Relaxed crystal structures

TiP (F-43m), relaxed in r2SCAN:
{"group": "F-43m", "cell": {"a": 5.538}, "sites": [["Ti", "4a", 0, 0, 0], ["P", "4c", 0.25, 0.25, 0.25]]}

GaN (F-43m), no spin, relaxed in r2SCAN:
{"group": "F-43m", "cell": {"a": 4.504}, "sites": [["Ga", "4c", 0.25, 0.25, 0.25], ["N", "4a", 0, 0, 0]]}
